Relaxed surfaces of KAu (Fm-3m)

Miller indices refer to the conventional cell with roughly a = 6.6 Å. A slab's termination, or an adsorbate's site, needn't be the most stable one. Unless it was free, the lattice is the bulk crystal's, which may come from another functional.

A (100) slab (5 Au and 5 K atoms), relaxed in r2SCAN+rVV10:
10
Lattice="4.6407 0 0 0 4.6407 0 0 0 28.6858" pbc="T T F"
K 0 0 7.77
Au 2.32 2.32 7.774
Au 0 0 11.055
K 2.32 2.32 11.051
K 0 0 14.343
Au 2.32 2.32 14.343
Au 0 0 17.631
K 2.32 2.32 17.635
K 0 0 20.916
Au 2.32 2.32 20.911

A (110) slab (14 Au and 14 K atoms), relaxed in r2SCAN+rVV10:
28
Lattice="6.5629 0 0 0 9.2814 0 0 0 31.8024" pbc="T T F"
Au 3.281 9.259 7.839
K 0 9.261 7.915
K 3.281 2.3 10.078
Au 0 2.406 10.075
Au 0 6.87 10.109
K 3.281 6.989 10.131
K 0 0.012 12.345
Au 3.281 0.035 12.438
Au 3.281 4.615 12.407
K 0 4.623 12.455
Au 0 2.277 14.748
Au 0 6.997 14.718
K 3.281 6.975 14.722
K 3.281 2.314 14.779
K 0 4.647 17.023
Au 3.281 4.684 17.054
Au 3.281 9.245 17.085
K 0 9.267 17.081
K 3.281 2.338 19.348
Au 0 2.346 19.395
Au 0 6.926 19.364
K 3.281 6.949 19.457
Au 3.281 0.091 21.693
Au 3.281 4.555 21.728
K 0 4.661 21.725
K 0 9.254 21.672
K 3.281 6.981 23.887
Au 0 6.984 23.964

A (210) slab (11 Au and 11 K atoms), relaxed in r2SCAN+rVV10:
22
Lattice="6.5629 0 0 -3.2815 7.3376 0 0 0 30.2351" pbc="T T F"
K 0 0.097 7.833
Au 0 7.284 7.802
K 3.281 2.853 9.244
Au 0 2.985 9.251
Au 3.281 5.822 10.674
K 0 5.881 10.717
K 0 1.463 12.158
Au 3.281 1.472 12.206
Au 0 4.398 13.649
K 3.281 4.406 13.653
Au 0 0 15.118
K 3.281 0 15.118
K 0 2.931 16.582
Au 3.281 2.939 16.586
Au 0 5.865 18.03
K 3.281 5.874 18.077
K 3.281 1.456 19.518
Au 0 1.515 19.561
Au 3.281 4.353 20.985
K 0 4.485 20.992
Au 3.281 0.053 22.433
K 3.281 7.241 22.402
